Relaxed structures from a DFT study of these cases:
- W in place of one Rh atom in the top plane of the Rh(110) surface
- W in place of one Rh atom 1.2 Å below the Rh(110) surface
- W in place of one Rh atom 4.0 Å below the Rh(110) surface
- W in place of one Rh atom 5.2 Å below the Rh(110) surface

They can include metastable forms, forms that only their symmetry keeps from distorting, and reference structures, such as a clean host or a free molecule. Many lattices were held, and may come from another functional. Learned potentials proposed many of the starting structures, and made any amorphous part.

A slab (47 Rh and 1 W atoms), relaxed in rev-vdW-DF2 with the first 12 atoms held:
48
Lattice="8.0755 0 0 -2.6918 7.6136 0 0 0 22.9" pbc="T T F"
Rh 5.832 0.634 5.5
Rh 1.346 1.903 5.5
Rh 4.935 3.172 5.5
Rh 0.449 4.441 5.5
Rh 4.038 5.71 5.5
Rh -0.449 6.979 5.5
Rh 0 0 6.846
Rh 3.589 1.269 6.846
Rh -0.897 2.538 6.846
Rh 2.692 3.807 6.846
Rh -1.794 5.076 6.846
Rh 1.794 6.345 6.846
Rh 5.831 0.634 8.141
Rh 1.347 1.904 8.141
Rh 4.936 3.172 8.132
Rh 0.451 4.44 8.137
Rh 4.036 5.711 8.137
Rh -0.449 6.98 8.132
Rh 3.589 1.269 9.536
Rh 7.176 2.541 9.546
Rh 2.692 3.807 9.541
Rh -1.795 5.076 9.511
Rh 1.795 6.344 9.541
Rh -2.689 7.611 9.546
Rh 5.835 0.634 10.827
Rh 1.343 1.904 10.827
Rh 4.941 3.174 10.812
Rh 0.45 4.441 10.817
Rh 4.037 5.711 10.817
Rh -0.455 6.977 10.812
Rh 8.071 0.009 12.204
Rh 3.589 1.269 12.156
Rh -0.893 2.529 12.204
Rh 2.719 3.805 12.175
Rh -1.795 5.076 12.181
Rh 1.768 6.346 12.175
Rh 5.828 0.637 13.573
Rh 1.35 1.901 13.573
Rh 4.948 3.186 13.611
Rh 0.436 4.454 13.607
Rh 4.05 5.698 13.607
Rh -0.461 6.965 13.611
W -1.794 5.076 14.662
Rh 3.589 1.269 14.763
Rh -0.91 2.59 14.825
Rh 2.668 3.798 14.78
Rh 1.818 6.354 14.78
Rh 5.396 7.561 14.825

A slab (47 Rh and 1 W atoms), relaxed in rev-vdW-DF2 with the first 12 atoms held:
48
Lattice="8.0755 0 0 -2.6918 7.6136 0 0 0 22.9" pbc="T T F"
Rh 5.832 0.634 5.5
Rh 1.346 1.903 5.5
Rh 4.935 3.172 5.5
Rh 0.449 4.441 5.5
Rh 4.038 5.71 5.5
Rh -0.449 6.979 5.5
Rh 0 0 6.846
Rh 3.589 1.269 6.846
Rh -0.897 2.538 6.846
Rh 2.692 3.807 6.846
Rh -1.794 5.076 6.846
Rh 1.794 6.345 6.846
Rh 5.831 0.636 8.14
Rh 1.35 1.906 8.141
Rh 4.935 3.172 8.125
Rh 0.446 4.438 8.141
Rh 4.04 5.708 8.14
Rh -0.448 6.979 8.137
Rh -0.002 0.002 9.532
Rh 3.596 1.274 9.539
Rh 7.168 2.533 9.542
Rh 2.702 3.811 9.542
Rh 6.274 5.07 9.539
Rh 1.797 6.342 9.532
Rh 5.833 0.626 10.821
Rh 1.357 1.904 10.807
Rh 0.438 4.441 10.807
Rh 4.038 5.718 10.821
Rh -0.448 6.979 10.798
Rh 4.935 3.172 10.865
Rh 0.008 0.003 12.177
Rh 3.585 1.277 12.191
Rh -0.896 2.545 12.193
Rh 2.691 3.799 12.192
Rh -1.79 5.068 12.191
Rh 1.786 6.341 12.176
Rh 5.828 0.651 13.54
Rh 4.042 5.693 13.539
Rh -0.449 6.979 13.549
Rh 1.353 1.897 13.57
W 4.936 3.172 13.611
Rh 0.442 4.448 13.57
Rh 3.613 1.309 14.801
Rh 7.142 2.554 14.798
Rh 2.729 3.791 14.798
Rh 6.257 5.036 14.801
Rh 1.809 6.351 14.759
Rh 5.369 7.607 14.759

A slab (47 Rh and 1 W atoms), relaxed in rev-vdW-DF2 with the first 12 atoms held:
48
Lattice="8.0755 0 0 -2.6918 7.6136 0 0 0 22.9" pbc="T T F"
Rh 5.832 0.634 5.5
Rh 1.346 1.903 5.5
Rh 4.935 3.172 5.5
Rh 0.449 4.441 5.5
Rh 4.038 5.71 5.5
Rh -0.449 6.979 5.5
Rh 0 0 6.846
Rh 3.589 1.269 6.846
Rh -0.897 2.538 6.846
Rh 2.692 3.807 6.846
Rh -1.794 5.076 6.846
Rh 1.794 6.345 6.846
Rh 5.835 0.63 8.141
Rh 1.366 1.9 8.13
Rh 0.429 4.445 8.13
Rh 4.035 5.715 8.141
Rh -0.449 6.979 8.122
Rh 4.935 3.172 8.178
Rh 0.002 0 9.543
Rh 3.596 1.283 9.547
Rh 7.169 2.546 9.546
Rh 2.701 3.799 9.546
Rh 6.274 5.062 9.547
Rh 1.793 6.345 9.543
Rh 5.823 0.666 10.827
Rh 1.339 1.897 10.822
W 4.935 3.172 10.844
Rh 0.455 4.448 10.822
Rh 4.047 5.679 10.827
Rh -0.449 6.979 10.821
Rh 0.005 0.002 12.184
Rh 3.592 1.275 12.184
Rh 7.176 2.542 12.184
Rh 2.694 3.803 12.184
Rh 6.278 5.07 12.184
Rh 1.789 6.343 12.184
Rh 4.935 3.172 13.541
Rh 5.834 0.63 13.578
Rh 1.364 1.902 13.602
Rh 0.431 4.443 13.602
Rh 4.036 5.715 13.577
Rh -0.449 6.979 13.638
Rh 8.064 0 14.775
Rh 3.593 1.267 14.781
Rh -0.895 2.533 14.782
Rh 2.69 3.812 14.782
Rh 6.276 5.078 14.781
Rh 1.806 6.345 14.775

A slab (47 Rh and 1 W atoms), relaxed in rev-vdW-DF2 with the first 12 atoms held:
48
Lattice="8.0755 0 0 -2.6918 7.6136 0 0 0 22.9" pbc="T T F"
Rh 5.832 0.634 5.5
Rh 1.346 1.903 5.5
Rh 4.935 3.172 5.5
Rh 0.449 4.441 5.5
Rh 4.038 5.71 5.5
Rh -0.449 6.979 5.5
Rh 0 0 6.846
Rh 3.589 1.269 6.846
Rh -0.897 2.538 6.846
Rh 2.692 3.807 6.846
Rh -1.794 5.076 6.846
Rh 1.794 6.345 6.846
Rh 5.833 0.634 8.145
Rh -0.449 6.98 8.145
Rh 1.351 1.912 8.15
Rh 4.929 3.177 8.151
Rh 0.454 4.436 8.151
Rh 4.033 5.702 8.15
Rh 3.577 1.301 9.538
Rh 7.171 2.532 9.547
W 2.692 3.807 9.528
Rh -1.788 5.081 9.546
Rh 1.806 6.313 9.538
Rh 0 0 9.55
Rh 5.834 0.635 10.82
Rh 1.352 1.918 10.815
Rh 4.924 3.18 10.818
Rh 0.46 4.434 10.818
Rh 4.031 5.695 10.815
Rh -0.45 6.979 10.82
Rh 0 0 12.218
Rh 3.592 1.265 12.188
Rh -0.875 2.535 12.203
Rh 2.692 3.807 12.173
Rh 6.259 5.078 12.203
Rh 1.791 6.349 12.188
Rh 5.832 0.637 13.572
Rh 1.354 1.909 13.571
Rh 4.931 3.172 13.582
Rh 0.452 4.442 13.582
Rh 4.03 5.705 13.571
Rh -0.448 6.977 13.572
Rh 0 0 14.792
Rh 3.585 1.272 14.778
Rh -0.897 2.539 14.78
Rh 2.692 3.807 14.817
Rh 6.28 5.075 14.78
Rh 1.799 6.342 14.778
